Relaxed structures: Cmcm HfTe5(010) on P-6m2 WC(10-11)

1 cell of HfTe5(010) on 5 of WC(10-11), with [100] along [11-2-3]; the film is strained by +4.7% and −4.0% in the plane and +0.1% along its normal. The learned potential PET-MAD placed the film on the substrate, for up to three pairs of terminations. DFT then relaxed up to 6 Å on each side of the interface, with the rest of the substrate held and the rest of the film rigid, and the same atoms of each slab alone.

The interface (35 C, 4 Hf, 20 Te and 35 W atoms), relaxed in r2SCAN+rVV10:
94
Lattice="-1.4525 3.7887 0 -13.0721 -3.7887 0 0 0 40.32" pbc="T T F"
C -13.075 -0.844 6.799
C -10.17 -0.844 6.799
C -7.265 -0.844 6.799
C -4.36 -0.844 6.799
C -2.908 2.945 6.799
W -11.618 -2.392 7.085
W -8.713 -2.392 7.085
W -7.26 1.397 7.085
W -4.355 1.397 7.085
W -1.45 1.397 7.085
C -13.073 -2.931 8.641
C -10.168 -2.931 8.641
C -8.715 0.858 8.641
C -5.81 0.858 8.641
C -2.905 0.858 8.641
W -13.073 -0.765 8.934
W -10.168 -0.765 8.934
W -7.263 -0.765 8.934
W -4.358 -0.765 8.934
W -2.906 3.023 8.934
C -11.621 -1.276 10.537
C -8.716 -1.276 10.537
C -5.811 -1.276 10.537
C -4.359 2.512 10.537
C -1.454 2.513 10.537
W -13.072 -2.887 10.841
W -10.167 -2.887 10.841
W -8.715 0.901 10.841
W -5.81 0.901 10.841
W -2.905 0.901 10.841
C -13.072 0.393 12.42
C -10.167 0.393 12.42
C -7.262 0.393 12.42
C -4.357 0.393 12.42
C -1.453 0.393 12.42
W -11.62 -1.223 12.733
W -8.715 -1.223 12.733
W -5.81 -1.223 12.733
W -4.357 2.566 12.733
W -1.453 2.566 12.733
C -13.074 -1.727 14.312
C -10.171 -1.724 14.297
C -7.265 -1.727 14.296
C -5.812 2.064 14.295
C -2.902 2.064 14.304
W -11.625 -3.345 14.618
W -10.172 0.449 14.605
W -7.265 0.444 14.606
W -4.36 0.447 14.606
W -1.45 0.446 14.616
C -5.825 -0.053 16.177
C -11.631 -0.048 16.183
C -8.708 -0.039 16.18
C -2.899 -0.035 16.179
C -1.453 3.741 16.221
W -13.073 -1.684 16.527
W -10.175 -1.669 16.484
W -7.266 -1.682 16.502
W -5.817 2.11 16.484
W -2.901 2.116 16.512
C -11.597 -2.152 18.038
C -8.715 -2.178 18.031
C -7.263 1.635 18.003
C -4.382 1.594 18.011
C -1.46 1.613 18.039
W -11.561 0.038 18.318
W -8.772 0.003 18.322
W -5.767 -0.005 18.328
W -2.993 0.011 18.304
W -1.456 3.783 18.39
Te -7.279 -0.3 20.576
Te -3.166 3.162 20.603
Te -12.828 -0.293 20.729
Hf -13.44 -2.646 22.389
Te -9.83 1.023 22.698
Te -5.964 2.473 22.666
Te -11.03 -1.403 23.821
Te -2.73 0.468 23.972
Te -13.9 -0.644 24.483
Hf -7.759 1.701 24.628
Te -8.336 -0.648 26.137
Te -5.728 0.246 26.143
Te -12.266 -1.642 28.254
Te -1.799 1.24 28.258
Te -7.765 1.689 29.632
Hf -14.289 -0.2 29.915
Te -9.455 -0.851 30.248
Te -4.588 0.451 30.25
Te -11.836 0.437 31.462
Te -3.664 2.954 31.47
Hf -7.027 -0.199 31.824
Te -13.571 -2.098 32.109
Te -9.058 1.237 33.483
Te -6.457 2.146 33.491

The strained slab of Cmcm HfTe5(010) alone (4 Hf and 20 Te atoms), relaxed in r2SCAN+rVV10:
24
Lattice="-1.4525 3.7887 0 -13.0721 -3.7887 0 0 0 25.6" pbc="T T F"
Te -13.115 0.119 6.513
Te -2.636 2.997 6.515
Te -7.147 -0.335 7.875
Hf -0.612 1.558 8.182
Te -10.323 0.915 8.546
Te -5.423 2.201 8.55
Te -11.23 -1.593 9.711
Te -3.064 0.921 9.716
Hf -7.874 1.559 10.073
Te -1.337 3.453 10.376
Te -8.455 -0.784 11.739
Te -5.847 0.111 11.744
Te -12.384 -1.778 13.855
Te -1.917 1.105 13.859
Te -7.883 1.554 15.233
Hf -1.336 3.454 15.517
Te -9.574 -0.986 15.849
Te -4.707 0.316 15.851
Te -11.955 0.302 17.064
Te -3.783 2.819 17.072
Hf -7.146 -0.335 17.425
Te -0.618 1.556 17.71
Te -9.177 1.102 19.084
Te -6.576 2.011 19.092
